Relaxed point defects in Zr7O11N2 (P1)

Each is one defect in a periodic cell, named by the atoms that it adds and removes. Nearby atoms may have rearranged, and its site needn't be the most stable one. Unless it was free, the lattice is the bulk crystal's, which may come from another functional.

W in place of one Zr atom (N8O44WZr27, charge -3, atomic moments summing to 1 μB), loosely relaxed in HSE06:
80
Lattice="5.6535 -1.7176 -7.5088 5.6558 -7.7042 0.0214 -10.5047 -7.7318 -0.0679" pbc="T T T"
Zr 3.149 -9.488 -7.51
Zr 2.956 -3.894 -7.295
Zr 0.56 -11.729 -7.24
O -0.545 -8.205 -7.202
O 6.864 -5.6 -6.966
O 4.723 -10.765 -6.803
O 7.44 -8.092 -6.832
O -3.358 -10.794 -6.69
O -3.297 -8.178 -6.669
O 4.719 -8.145 -6.659
O 4.229 -13.528 -6.568
O 1.639 -13.364 -6.507
O 4.4 -5.49 -6.372
Zr 0.511 -6.644 -6.264
Zr -1.878 -14.4 -6.165
O 2.108 -8.168 -6.191
O -0.253 -15.839 -6.117
O 4.661 -2.976 -6.102
O 2.321 -10.795 -6.026
Zr 6.323 -9.47 -5.799
O -0.2 -10.67 -5.685
Zr -1.776 -9.392 -5.726
Zr 5.961 -4.487 -5.406
O 2.234 -3.042 -5.435
Zr 3.928 -11.961 -5.214
Zr 3.755 -7.11 -5.055
Zr 1.305 -14.752 -5.002
O 2.136 -5.833 -5.047
O -0.363 -13.537 -4.851
O -2.875 -13.257 -4.621
O -0.25 -8.256 -4.603
O -0.248 -5.64 -4.475
Zr 1.387 -9.568 -4.401
Zr 3.864 -1.92 -4.434
O 5.457 -10.858 -4.293
O 8.035 -8.207 -4.292
O 5.408 -8.299 -4.208
O -2.769 -8.213 -4.215
O -2.317 -10.678 -4.093
O -2.82 -5.686 -3.974
O 5.158 -5.799 -3.899
O -5.043 -10.997 -3.785
O 2.992 -10.86 -3.626
N 2.848 -8.244 -3.579
N -5.3 -8.376 -3.466
Zr -1.201 -12.348 -3.391
Zr 1.362 -4.784 -3.412
O 0.467 -10.924 -3.074
Zr -1.251 -6.983 -3.141
Zr 6.808 -6.983 -3.098
Zr -3.666 -9.556 -2.791
O 3.029 -3.106 -2.82
Zr 4.381 -9.508 -2.707
O 2.92 -5.756 -2.391
O -5.067 -5.659 -2.35
Zr -3.493 -4.395 -2.17
N -2.079 -13.872 -2.145
Zr 4.551 -4.509 -2.133
N 0.428 -6.27 -2.021
O 0.681 -3.598 -1.859
O -1.647 -8.596 -1.841
W 2.04 -7.682 -1.833
O 0.842 -0.899 -1.745
O -1.565 -11.31 -1.578
Zr -5.925 -7.332 -1.629
O -4.199 -11.153 -1.454
O -4.69 -13.746 -1.397
O -2.231 -5.999 -1.41
O -1.737 -3.443 -1.312
Zr 0.005 -9.892 -1.249
N -4.189 -8.505 -0.971
N 3.857 -8.307 -0.981
Zr 2.168 -2.561 -0.832
O -6.833 -8.932 -0.711
Zr -0.364 -4.918 -0.609
Zr -2.786 -12.533 -0.507
N -6.7 -11.551 -0.272
N -4.343 -3.671 -0.291
O 1.27 -8.622 -0.214
Zr 5.612 -7.689 0.001

W in place of one Zr atom (N8O44WZr27, charge -4), loosely relaxed in HSE06:
80
Lattice="5.6535 -1.7176 -7.5088 5.6558 -7.7042 0.0214 -10.5047 -7.7318 -0.0679" pbc="T T T"
Zr 3.126 -9.49 -7.505
Zr 2.944 -3.858 -7.314
Zr 0.558 -11.725 -7.242
O -0.553 -8.204 -7.22
O 6.876 -5.593 -6.964
O 4.714 -10.778 -6.821
O -3.359 -10.79 -6.692
O -3.301 -8.177 -6.671
O 4.68 -8.157 -6.659
O 7.401 -8.07 -6.684
O 4.23 -13.531 -6.566
O 1.638 -13.359 -6.505
O 4.41 -5.48 -6.387
Zr 0.519 -6.644 -6.28
O 2.077 -8.162 -6.223
O -0.252 -15.833 -6.119
Zr -1.873 -14.388 -6.138
O 4.66 -2.971 -6.108
O 2.323 -10.796 -6.032
Zr 6.269 -9.522 -5.829
O -0.214 -10.686 -5.694
Zr -1.775 -9.387 -5.734
Zr 5.959 -4.482 -5.42
O 2.242 -2.996 -5.437
Zr 3.911 -11.972 -5.21
Zr 3.781 -7.106 -5.064
O 2.148 -5.842 -5.058
Zr 1.31 -14.758 -5.005
O -0.356 -13.535 -4.832
O -2.873 -13.234 -4.611
O -0.283 -8.269 -4.628
O -0.249 -5.682 -4.471
Zr 1.374 -9.532 -4.377
Zr 3.861 -1.92 -4.422
O 5.431 -10.877 -4.314
O 5.475 -8.302 -4.218
O -2.767 -8.208 -4.216
O 8.148 -8.145 -4.175
O -2.313 -10.666 -4.093
O -2.828 -5.69 -3.976
O 5.156 -5.797 -3.905
O -5.033 -10.993 -3.793
O 2.983 -10.876 -3.63
N 2.918 -8.295 -3.648
N -5.27 -8.375 -3.468
Zr -1.199 -12.331 -3.382
Zr 1.351 -4.894 -3.354
O 0.461 -10.92 -3.079
Zr -1.243 -6.994 -3.132
Zr 6.825 -6.979 -3.094
Zr -3.656 -9.554 -2.79
O 3.053 -3.116 -2.809
Zr 4.387 -9.501 -2.725
O 2.937 -5.809 -2.384
O -5.072 -5.649 -2.337
Zr -3.493 -4.382 -2.166
N -2.078 -13.844 -2.13
Zr 4.554 -4.508 -2.136
W 2.011 -7.714 -1.921
N 0.413 -6.319 -1.932
O 0.704 -3.611 -1.861
O -1.669 -8.596 -1.841
O 0.864 -0.892 -1.736
O -1.572 -11.291 -1.578
Zr -5.934 -7.331 -1.647
O -4.207 -11.155 -1.46
O -4.687 -13.745 -1.396
O -2.257 -5.991 -1.413
Zr 0.016 -9.862 -1.27
O -1.743 -3.42 -1.318
N -4.202 -8.503 -0.973
N 3.848 -8.3 -1.003
Zr 2.169 -2.566 -0.833
O -6.831 -8.935 -0.724
Zr -0.385 -4.907 -0.617
Zr -2.781 -12.527 -0.507
N -6.696 -11.558 -0.273
N -4.348 -3.653 -0.286
O 1.279 -8.593 -0.222
Zr 5.594 -7.693 -0.013

V in place of one Zr atom (N8O44VZr27, charge +1), loosely relaxed in r2SCAN:
80
Lattice="5.6535 -1.7176 -7.5088 5.6558 -7.7042 0.0214 -10.5047 -7.7318 -0.0679" pbc="T T T"
Zr -4.785 -9.409 -7.539
Zr 0.564 -11.696 -7.246
Zr 2.945 -3.92 -7.239
O -0.494 -8.215 -7.129
O 4.438 -13.335 -6.971
O 6.843 -5.623 -6.963
O 7.48 -8.198 -6.944
O -3.329 -10.765 -6.703
O 4.791 -10.718 -6.699
O -3.274 -8.127 -6.665
O 4.752 -8.074 -6.598
O 1.938 -13.223 -6.376
O 4.327 -5.477 -6.302
Zr -1.9 -14.443 -6.229
Zr 0.552 -6.673 -6.198
O -0.246 -15.868 -6.125
O 2.278 -10.728 -6.096
O 2.176 -8.156 -6.051
O 4.702 -2.986 -6.127
Zr -1.763 -9.396 -5.705
Zr 6.314 -9.339 -5.711
O 2.229 -2.987 -5.603
O -0.188 -10.743 -5.548
Zr 3.593 -12.205 -5.401
Zr 5.997 -4.475 -5.372
Zr -4.395 -7.101 -4.986
Zr 3.734 -7.054 -4.976
O -0.328 -13.524 -4.95
O 2.109 -5.826 -4.879
O -2.846 -13.305 -4.642
O -0.402 -5.595 -4.625
Zr 1.395 -9.656 -4.508
O -0.19 -8.268 -4.505
Zr 3.848 -1.942 -4.456
O 7.904 -8.278 -4.365
O 5.748 -10.788 -4.174
O -2.423 -10.737 -4.211
O -2.764 -8.253 -4.193
O 5.261 -8.305 -4.127
O 5.167 -5.786 -3.868
O -2.906 -5.734 -3.914
O -5.079 -10.985 -3.753
O 3.113 -10.883 -3.712
Zr -1.206 -12.337 -3.51
N -5.343 -8.37 -3.472
Zr 1.239 -4.694 -3.419
N 2.637 -8.276 -3.326
Zr -1.251 -6.962 -3.118
Zr 6.82 -6.974 -3.086
O 0.596 -10.724 -2.878
Zr -3.654 -9.603 -2.798
O 2.946 -3.189 -2.849
Zr 4.731 -9.776 -2.699
O 0.51 -13.271 -2.36
N -2.063 -13.858 -2.165
O 2.954 -5.844 -2.166
Zr -3.502 -4.409 -2.209
N 0.308 -6.05 -2.121
Zr 4.537 -4.499 -2.103
O -1.78 -11.21 -1.809
O -1.497 -8.554 -1.764
O 0.539 -3.41 -1.782
V 2.507 -7.587 -1.748
O 0.918 -0.876 -1.734
Zr -5.876 -7.312 -1.609
O -4.652 -13.737 -1.368
O -4.268 -11.164 -1.388
O -2.299 -5.994 -1.335
O -1.841 -3.392 -1.313
N -4.146 -8.486 -1
N 3.943 -8.345 -1.021
Zr -0.238 -10.193 -0.886
O 1.403 -8.79 -0.828
Zr 2.192 -2.538 -0.805
Zr -2.828 -12.561 -0.632
O -6.789 -8.904 -0.647
Zr -0.429 -4.894 -0.589
N -6.689 -11.53 -0.252
N -4.26 -3.719 -0.202
Zr -2.438 -7.714 -0.029

V in place of one Zr atom (N8O44VZr27, charge -1, atomic moments summing to 1.9 μB), loosely relaxed in r2SCAN:
80
Lattice="5.6535 -1.7176 -7.5088 5.6558 -7.7042 0.0214 -10.5047 -7.7318 -0.0679" pbc="T T T"
Zr -4.856 -9.446 -7.56
Zr 3.21 -9.479 -7.523
Zr 0.623 -11.734 -7.202
O -0.554 -8.113 -7.173
Zr 2.969 -3.952 -7.199
O 7.612 -8.236 -7.055
O 6.854 -5.683 -6.961
O 4.394 -13.216 -6.822
O -3.4 -10.822 -6.687
O 4.803 -10.669 -6.673
O -3.241 -8.195 -6.667
O 4.801 -8.077 -6.655
O 1.692 -13.421 -6.526
O 4.35 -5.494 -6.355
Zr -1.854 -14.399 -6.197
Zr 0.52 -6.666 -6.174
O -0.224 -15.848 -6.132
O 2.384 -10.856 -6.065
O 2.172 -8.2 -6.113
O 4.647 -2.987 -6.057
Zr 6.339 -9.414 -5.782
Zr -1.718 -9.43 -5.737
O -0.117 -10.725 -5.56
O 2.191 -3.071 -5.463
Zr 5.962 -4.502 -5.398
V 3.969 -11.917 -5.205
Zr 1.345 -14.746 -5.002
Zr 3.721 -7.13 -4.98
O -0.35 -13.541 -4.921
O 2.129 -5.841 -4.928
O -2.854 -13.248 -4.633
O -0.35 -5.606 -4.556
Zr 1.483 -9.685 -4.504
O -0.173 -8.265 -4.54
O 7.949 -8.206 -4.455
Zr 3.889 -1.875 -4.422
O 5.516 -10.86 -4.256
O -2.311 -10.683 -4.162
O 5.371 -8.324 -4.202
O -2.739 -8.229 -4.215
O -2.863 -5.688 -3.98
O 5.143 -5.801 -3.869
O -4.992 -10.979 -3.778
O 3.067 -10.877 -3.671
Zr -1.207 -12.358 -3.473
Zr 1.225 -4.649 -3.485
N -5.303 -8.355 -3.44
N 2.787 -8.305 -3.423
Zr -1.299 -6.957 -3.177
Zr 6.818 -6.972 -3.086
O 0.618 -10.697 -2.836
Zr -3.609 -9.55 -2.772
O 3.068 -2.929 -2.781
Zr 4.462 -9.563 -2.724
O 0.516 -13.302 -2.378
O 2.914 -5.52 -2.316
N -2.067 -13.904 -2.174
Zr -5.898 -12.145 -2.205
Zr -3.505 -4.436 -2.245
N 0.366 -6.164 -2.121
O -1.57 -8.612 -1.789
O 0.63 -3.492 -1.832
O -1.7 -11.328 -1.744
O 0.901 -0.855 -1.747
Zr -5.907 -7.326 -1.604
Zr 2.21 -7.299 -1.59
O -4.68 -13.716 -1.367
O -4.187 -11.112 -1.421
O -2.259 -6.01 -1.392
O -1.832 -3.411 -1.333
N -4.17 -8.468 -0.956
N 3.931 -8.457 -0.947
Zr -0.244 -10.254 -0.792
Zr 2.198 -2.536 -0.807
Zr -0.444 -4.862 -0.634
Zr -2.793 -12.569 -0.529
O -6.839 -8.829 -0.509
O 1.295 -8.837 -0.53
N -6.67 -11.499 -0.248
N -4.269 -3.788 -0.208

V in place of one Zr atom (N8O44VZr27, charge -3, atomic moments summing to 3.4 μB), loosely relaxed in r2SCAN:
80
Lattice="5.6535 -1.7176 -7.5088 5.6558 -7.7042 0.0214 -10.5047 -7.7318 -0.0679" pbc="T T T"
Zr 3.247 -9.551 -7.528
Zr 0.626 -11.691 -7.244
Zr 2.957 -3.961 -7.229
O -0.465 -8.235 -7.134
O 7.621 -8.247 -7.065
O 4.384 -13.404 -6.89
O 6.851 -5.702 -6.905
O -3.381 -10.827 -6.703
O -3.239 -8.194 -6.695
O 4.811 -8.109 -6.655
O 4.854 -10.72 -6.577
O 1.646 -13.412 -6.537
O 4.337 -5.508 -6.358
O -0.24 -15.879 -6.151
Zr -1.867 -14.415 -6.193
Zr 0.518 -6.664 -6.176
O 2.27 -10.823 -6.098
O 2.192 -8.193 -6.107
O 4.673 -3.004 -6.084
Zr -1.71 -9.418 -5.748
Zr 6.312 -9.424 -5.706
O -0.183 -10.786 -5.551
O 2.241 -3.048 -5.523
Zr 5.957 -4.514 -5.398
V 3.745 -12.102 -5.3
Zr 1.34 -14.771 -5.026
Zr 3.681 -7.141 -4.998
O -0.37 -13.597 -4.892
O 2.118 -5.826 -4.919
O -2.857 -13.249 -4.615
Zr 1.476 -9.691 -4.508
O -0.165 -8.262 -4.533
O -0.359 -5.552 -4.547
Zr 3.882 -1.884 -4.455
O 7.944 -8.204 -4.442
O -2.354 -10.695 -4.186
O -2.726 -8.244 -4.235
O 5.332 -8.228 -4.196
O 5.816 -10.632 -4.061
O -2.982 -5.752 -3.944
O 5.137 -5.751 -3.867
O -5.018 -10.954 -3.797
O 3.096 -10.887 -3.69
Zr -1.197 -12.334 -3.491
N -5.311 -8.351 -3.474
Zr 1.227 -4.622 -3.475
N 2.764 -8.315 -3.429
Zr -1.301 -6.933 -3.176
Zr 6.811 -6.951 -3.076
O 0.603 -10.721 -2.875
Zr -3.616 -9.555 -2.798
Zr 4.46 -9.567 -2.756
O 3.048 -2.951 -2.803
O 0.479 -13.268 -2.326
O 2.91 -5.536 -2.326
N -2.079 -13.889 -2.156
Zr -5.928 -12.136 -2.229
Zr -3.51 -4.424 -2.249
N 0.366 -6.178 -2.115
O -1.741 -11.284 -1.797
O -1.487 -8.587 -1.815
O 0.912 -0.865 -1.757
O 0.658 -3.558 -1.741
Zr -5.897 -7.326 -1.626
Zr 2.194 -7.31 -1.587
O -4.224 -11.132 -1.455
O -4.714 -13.734 -1.383
O -2.246 -5.991 -1.389
O -1.82 -3.409 -1.347
N 3.937 -8.456 -0.962
N -4.151 -8.441 -1.021
Zr -0.301 -10.243 -0.766
Zr 2.193 -2.555 -0.789
Zr -2.838 -12.531 -0.571
O -6.823 -8.86 -0.569
O 1.297 -8.877 -0.599
Zr -0.461 -4.901 -0.628
N -6.693 -11.52 -0.249
N -4.258 -3.796 -0.206
Zr -0.002 -0.01 -0.008

V in place of one Zr atom (N8O44VZr27, charge -2, atomic moments summing to 2.7 μB), loosely relaxed in r2SCAN:
80
Lattice="5.6535 -1.7176 -7.5088 5.6558 -7.7042 0.0214 -10.5047 -7.7318 -0.0679" pbc="T T T"
Zr 0.576 -11.733 -7.219
O -0.547 -8.168 -7.168
Zr 2.965 -3.909 -7.23
O 7.531 -8.236 -7.032
O 6.851 -5.679 -6.964
O 4.409 -13.244 -6.858
O -3.403 -10.82 -6.696
O 4.794 -10.652 -6.733
O -3.245 -8.172 -6.674
O 4.748 -8.072 -6.638
O 1.746 -13.359 -6.482
O 4.364 -5.464 -6.354
Zr -1.88 -14.422 -6.22
Zr 0.557 -6.702 -6.225
O -0.23 -15.843 -6.149
O 2.35 -10.8 -6.055
O 2.127 -8.191 -6.141
O 4.644 -2.971 -6.057
Zr 6.354 -9.363 -5.791
Zr -1.754 -9.433 -5.733
O -0.172 -10.757 -5.578
O 2.182 -3.027 -5.498
Zr 5.95 -4.504 -5.404
Zr 3.942 -11.962 -5.196
Zr 1.311 -14.778 -5.026
Zr 3.706 -7.126 -4.956
O 2.129 -5.819 -4.989
O -0.356 -13.554 -4.934
O -2.855 -13.253 -4.646
O -0.318 -5.719 -4.568
Zr 1.449 -9.628 -4.465
O -0.216 -8.317 -4.52
O 7.957 -8.201 -4.458
Zr 3.859 -1.908 -4.424
O 5.47 -10.922 -4.258
O -2.35 -10.692 -4.165
O 5.399 -8.334 -4.195
O -2.777 -8.239 -4.217
O -2.825 -5.702 -3.973
O 5.158 -5.819 -3.878
O -5.025 -10.998 -3.778
O 2.98 -10.888 -3.623
Zr -1.196 -12.34 -3.495
N -5.326 -8.373 -3.454
N 2.8 -8.321 -3.497
Zr 1.252 -4.763 -3.399
Zr -1.275 -7.004 -3.128
Zr 6.817 -6.976 -3.101
O 0.544 -10.748 -2.863
Zr -3.645 -9.571 -2.783
O 3.044 -2.957 -2.795
Zr 4.418 -9.52 -2.716
O 0.521 -13.341 -2.418
O 2.905 -5.559 -2.378
N -2.063 -13.894 -2.184
Zr -5.963 -12.189 -2.219
Zr -3.531 -4.457 -2.196
N 0.312 -6.149 -2.08
O -1.74 -11.326 -1.757
O -1.592 -8.634 -1.797
O 0.636 -3.501 -1.833
O 0.925 -0.848 -1.751
Zr -5.925 -7.34 -1.622
V 2.176 -7.321 -1.585
O -4.665 -13.709 -1.381
O -4.224 -11.123 -1.415
O -2.305 -6.032 -1.38
O -1.836 -3.418 -1.343
N -4.182 -8.484 -0.965
N 3.958 -8.471 -0.968
Zr -0.22 -10.238 -0.846
Zr 2.17 -2.541 -0.817
Zr -2.849 -12.572 -0.573
O -6.843 -8.861 -0.568
O 1.335 -8.922 -0.606
Zr -0.443 -4.851 -0.62
N -6.688 -11.513 -0.254
N -4.281 -3.828 -0.249
Zr -2.467 -7.732 -0.031
Zr 5.617 -7.709 0.002

V in place of one Zr atom (N8O44VZr27, atomic moments summing to 1 μB), loosely relaxed in r2SCAN:
80
Lattice="5.6535 -1.7176 -7.5088 5.6558 -7.7042 0.0214 -10.5047 -7.7318 -0.0679" pbc="T T T"
Zr 2.979 -3.879 -7.285
Zr 0.576 -11.699 -7.235
O -0.523 -8.187 -7.155
O 7.376 -8.115 -6.962
O 6.882 -5.589 -6.959
O 4.446 -13.323 -6.927
O -3.359 -10.755 -6.713
O 4.767 -10.727 -6.674
O -3.288 -8.124 -6.666
O 4.722 -8.114 -6.575
O 1.949 -13.222 -6.361
O 4.391 -5.518 -6.309
Zr -1.905 -14.432 -6.222
Zr 0.558 -6.667 -6.206
O -0.275 -15.867 -6.145
O 2.275 -10.732 -6.077
O 2.157 -8.152 -6.099
O 4.689 -3 -6.096
Zr -1.78 -9.409 -5.74
Zr 6.298 -9.378 -5.703
O -0.195 -10.748 -5.555
O 2.257 -2.937 -5.623
Zr 3.605 -12.191 -5.369
Zr 5.992 -4.482 -5.381
Zr -4.387 -7.116 -5.013
Zr 3.719 -7.064 -4.967
O 2.123 -5.771 -4.966
O -0.321 -13.536 -4.948
O -2.838 -13.294 -4.636
O -0.386 -5.604 -4.572
Zr 1.391 -9.646 -4.49
O -0.216 -8.275 -4.542
O 7.901 -8.255 -4.391
Zr 3.841 -1.946 -4.448
O 5.806 -10.803 -4.161
O -2.398 -10.724 -4.195
O -2.762 -8.248 -4.201
O 5.228 -8.333 -4.104
O 5.181 -5.796 -3.874
O -2.892 -5.732 -3.908
O -5.055 -10.985 -3.749
O 3.126 -10.839 -3.681
Zr -1.186 -12.332 -3.505
N -5.334 -8.37 -3.476
N 2.481 -8.148 -3.402
Zr 1.292 -4.736 -3.418
Zr -1.245 -6.994 -3.122
Zr 6.814 -6.976 -3.103
O 0.599 -10.743 -2.889
Zr -3.645 -9.594 -2.795
O 2.979 -3.099 -2.838
Zr 4.824 -9.804 -2.598
O 0.536 -13.29 -2.363
O 2.951 -5.694 -2.272
N -2.06 -13.883 -2.174
Zr -5.947 -12.216 -2.186
Zr -3.476 -4.406 -2.198
N 0.411 -6.201 -2.093
O -1.731 -11.269 -1.787
O -1.528 -8.6 -1.775
V 2.257 -7.468 -1.829
O 0.597 -3.496 -1.777
O 0.931 -0.923 -1.765
Zr -5.881 -7.306 -1.62
O -4.652 -13.739 -1.381
O -4.221 -11.156 -1.375
O -2.226 -6.024 -1.36
O -1.773 -3.474 -1.296
N -4.156 -8.484 -0.993
N 3.941 -8.432 -1.047
Zr -0.208 -10.208 -0.857
Zr 2.221 -2.527 -0.794
O 1.357 -8.821 -0.726
Zr -2.811 -12.59 -0.618
O -6.792 -8.879 -0.602
Zr -0.338 -4.987 -0.546
N -6.663 -11.52 -0.247
N -4.251 -3.758 -0.242
Zr -2.444 -7.726 -0.029
Zr 5.608 -7.693 0.001

V in place of one Zr atom (N8O44VZr27, charge +1), loosely relaxed in HSE06:
80
Lattice="5.6535 -1.7176 -7.5088 5.6558 -7.7042 0.0214 -10.5047 -7.7318 -0.0679" pbc="T T T"
Zr -4.87 -9.436 -7.527
Zr 0.624 -11.79 -7.195
O -0.673 -7.978 -7.203
Zr 2.955 -3.962 -7.172
O 7.638 -8.191 -7.094
O 6.852 -5.655 -7.02
O 4.354 -13.033 -6.677
O -3.423 -10.823 -6.677
O 4.81 -8.063 -6.678
O 1.676 -13.472 -6.554
O 4.797 -10.647 -6.631
O -3.269 -8.226 -6.63
O 4.343 -5.498 -6.363
Zr -1.829 -14.366 -6.218
Zr 0.517 -6.662 -6.157
O -0.238 -15.843 -6.111
O 2.162 -8.227 -6.11
O 2.507 -10.934 -6.024
O 4.621 -2.989 -6.045
Zr 6.444 -9.31 -5.855
Zr -1.732 -9.448 -5.71
O -0.047 -10.645 -5.618
Zr 5.952 -4.51 -5.414
O 2.155 -3.069 -5.446
V 4.14 -11.768 -5.209
Zr 1.335 -14.733 -4.986
O -0.348 -13.488 -4.965
Zr 3.742 -7.155 -4.98
O 2.112 -5.886 -4.916
O -2.871 -13.271 -4.657
Zr 1.502 -9.672 -4.503
O -0.164 -8.229 -4.547
O 7.92 -8.218 -4.507
O -0.387 -5.537 -4.539
O 5.449 -10.931 -4.389
Zr 3.878 -1.885 -4.412
O 5.375 -8.39 -4.213
O -2.751 -8.232 -4.191
O -2.271 -10.69 -4.123
O -2.85 -5.686 -4.005
O 5.143 -5.833 -3.882
O -5.003 -10.99 -3.78
O 3.159 -10.948 -3.742
Zr -1.253 -12.429 -3.453
N -5.33 -8.365 -3.421
N 2.807 -8.336 -3.415
Zr 1.321 -4.693 -3.427
Zr -1.313 -6.967 -3.177
Zr 6.791 -7.002 -3.108
O 0.723 -10.636 -2.797
Zr -3.642 -9.545 -2.768
O 3.03 -2.984 -2.797
Zr 4.492 -9.53 -2.63
O 0.514 -13.323 -2.424
O 2.931 -5.548 -2.319
Zr -3.522 -4.458 -2.267
N -2.089 -13.959 -2.2
Zr -5.869 -12.155 -2.2
N 0.379 -6.16 -2.131
O 0.559 -3.453 -1.912
O -1.573 -8.617 -1.764
O -1.591 -11.447 -1.659
O 0.826 -0.869 -1.748
Zr -5.921 -7.33 -1.584
Zr 2.201 -7.321 -1.61
O -4.66 -13.718 -1.363
O -4.154 -11.122 -1.43
O -2.253 -6.008 -1.409
O -1.891 -3.396 -1.333
N -4.184 -8.479 -0.918
N 3.907 -8.467 -0.927
Zr -0.22 -10.238 -0.795
Zr 2.183 -2.517 -0.829
Zr -0.467 -4.839 -0.652
Zr -2.789 -12.642 -0.502
O -6.878 -8.812 -0.507
O 1.274 -8.79 -0.455
N -6.662 -11.474 -0.279
N -4.306 -3.789 -0.194
Zr -2.464 -7.746 -0.039

V in place of one Zr atom (N8O44VZr27, atomic moments summing to 1 μB), relaxed in HSE06:
80
Lattice="5.6535 -1.7176 -7.5088 5.6558 -7.7042 0.0214 -10.5047 -7.7318 -0.0679" pbc="T T T"
Zr -4.86 -9.442 -7.547
Zr 0.627 -11.765 -7.203
O -0.639 -8.023 -7.197
Zr 2.968 -3.949 -7.195
O 7.622 -8.213 -7.076
O 6.855 -5.668 -6.988
O 4.374 -13.103 -6.742
O -3.408 -10.826 -6.686
O 4.805 -8.067 -6.661
O 4.806 -10.657 -6.64
O -3.26 -8.217 -6.644
O 1.683 -13.454 -6.546
O 4.345 -5.494 -6.36
Zr -1.843 -14.387 -6.21
Zr 0.513 -6.66 -6.166
O -0.236 -15.851 -6.119
O 2.166 -8.217 -6.111
O 4.645 -2.988 -6.057
O 2.458 -10.904 -6.044
Zr 6.398 -9.357 -5.799
Zr -1.727 -9.443 -5.715
O -0.07 -10.667 -5.601
O 2.195 -3.055 -5.469
Zr 5.959 -4.507 -5.409
V 4.081 -11.815 -5.229
Zr 1.336 -14.745 -4.996
Zr 3.726 -7.138 -4.977
O -0.351 -13.516 -4.946
O 2.104 -5.87 -4.914
O -2.867 -13.272 -4.644
O -0.389 -5.558 -4.552
Zr 1.499 -9.677 -4.503
O -0.172 -8.238 -4.55
O 7.922 -8.222 -4.483
Zr 3.884 -1.884 -4.421
O 5.501 -10.885 -4.324
O 5.366 -8.347 -4.201
O -2.747 -8.238 -4.204
O -2.287 -10.694 -4.139
O -2.877 -5.707 -3.972
O 5.141 -5.813 -3.878
O -5.004 -10.984 -3.781
O 3.127 -10.92 -3.72
Zr -1.244 -12.416 -3.457
Zr 1.25 -4.671 -3.451
N -5.317 -8.359 -3.43
N 2.797 -8.324 -3.42
Zr -1.314 -6.964 -3.174
Zr 6.795 -6.988 -3.093
O 0.695 -10.656 -2.811
Zr -3.636 -9.547 -2.772
O 3.05 -2.954 -2.788
Zr 4.475 -9.555 -2.689
O 0.506 -13.307 -2.394
O 2.919 -5.532 -2.316
Zr -3.513 -4.451 -2.262
N -2.085 -13.939 -2.187
Zr -5.885 -12.151 -2.202
N 0.366 -6.161 -2.132
O 0.594 -3.473 -1.861
O -1.576 -8.613 -1.771
O -1.624 -11.405 -1.696
O 0.862 -0.863 -1.746
Zr -5.914 -7.328 -1.591
Zr 2.21 -7.306 -1.598
O -4.67 -13.718 -1.369
O -4.165 -11.116 -1.428
O -2.252 -6.009 -1.395
O -1.867 -3.407 -1.337
N -4.176 -8.472 -0.934
N 3.921 -8.466 -0.945
Zr -0.22 -10.245 -0.795
Zr 2.194 -2.527 -0.819
Zr -0.456 -4.851 -0.641
Zr -2.774 -12.61 -0.503
O -6.853 -8.824 -0.512
O 1.288 -8.813 -0.494
N -6.665 -11.486 -0.263
N -4.29 -3.787 -0.198
Zr -2.452 -7.751 -0.027

V in place of one Zr atom (N8O44VZr27, charge -1, atomic moments summing to 1.9 μB), relaxed in HSE06:
80
Lattice="5.6535 -1.7176 -7.5088 5.6558 -7.7042 0.0214 -10.5047 -7.7318 -0.0679" pbc="T T T"
Zr -4.852 -9.445 -7.563
Zr 3.213 -9.474 -7.524
Zr 0.625 -11.725 -7.21
O -0.55 -8.118 -7.169
Zr 2.976 -3.944 -7.205
O 7.604 -8.236 -7.054
O 6.859 -5.677 -6.956
O 4.403 -13.213 -6.821
O -3.401 -10.822 -6.694
O 4.802 -10.666 -6.682
O -3.241 -8.194 -6.665
O 4.797 -8.072 -6.65
O 1.697 -13.411 -6.525
O 4.355 -5.488 -6.356
Zr -1.855 -14.402 -6.196
Zr 0.525 -6.668 -6.178
O -0.224 -15.85 -6.129
O 2.385 -10.845 -6.062
O 2.177 -8.199 -6.106
O 4.653 -2.983 -6.057
Zr 6.332 -9.415 -5.77
Zr -1.719 -9.427 -5.725
O -0.113 -10.71 -5.574
O 2.194 -3.053 -5.482
Zr 5.965 -4.502 -5.399
V 3.966 -11.921 -5.208
Zr 1.339 -14.744 -5.009
Zr 3.717 -7.125 -4.976
O -0.355 -13.546 -4.921
O 2.122 -5.844 -4.926
O -2.856 -13.256 -4.631
O -0.353 -5.614 -4.557
Zr 1.48 -9.681 -4.501
O -0.178 -8.263 -4.54
O 7.944 -8.208 -4.455
Zr 3.886 -1.876 -4.421
O 5.526 -10.857 -4.251
O -2.309 -10.683 -4.159
O 5.365 -8.325 -4.199
O -2.747 -8.226 -4.214
O -2.858 -5.688 -3.98
O 5.151 -5.802 -3.873
O -5 -10.981 -3.78
O 3.058 -10.881 -3.671
Zr -1.215 -12.372 -3.465
Zr 1.213 -4.663 -3.476
N -5.304 -8.357 -3.444
N 2.787 -8.306 -3.424
Zr -1.303 -6.961 -3.173
Zr 6.816 -6.977 -3.084
O 0.625 -10.701 -2.834
Zr -3.621 -9.548 -2.78
O 3.076 -2.93 -2.777
Zr 4.449 -9.564 -2.734
O 0.517 -13.307 -2.381
O 2.917 -5.527 -2.318
N -2.071 -13.904 -2.173
Zr -5.901 -12.146 -2.205
Zr -3.509 -4.437 -2.24
N 0.363 -6.167 -2.12
O -1.577 -8.607 -1.784
O 0.64 -3.505 -1.824
O -1.693 -11.338 -1.737
O 0.896 -0.852 -1.743
Zr -5.903 -7.327 -1.599
Zr 2.215 -7.3 -1.583
O -4.674 -13.713 -1.373
O -4.194 -11.106 -1.42
O -2.249 -6.002 -1.394
O -1.833 -3.41 -1.334
N -4.166 -8.468 -0.959
N 3.934 -8.459 -0.95
Zr -0.238 -10.256 -0.792
Zr 2.203 -2.539 -0.807
Zr -0.441 -4.859 -0.63
Zr -2.799 -12.565 -0.527
O -6.83 -8.838 -0.522
O 1.305 -8.848 -0.544
N -6.671 -11.5 -0.249
N -4.27 -3.784 -0.21
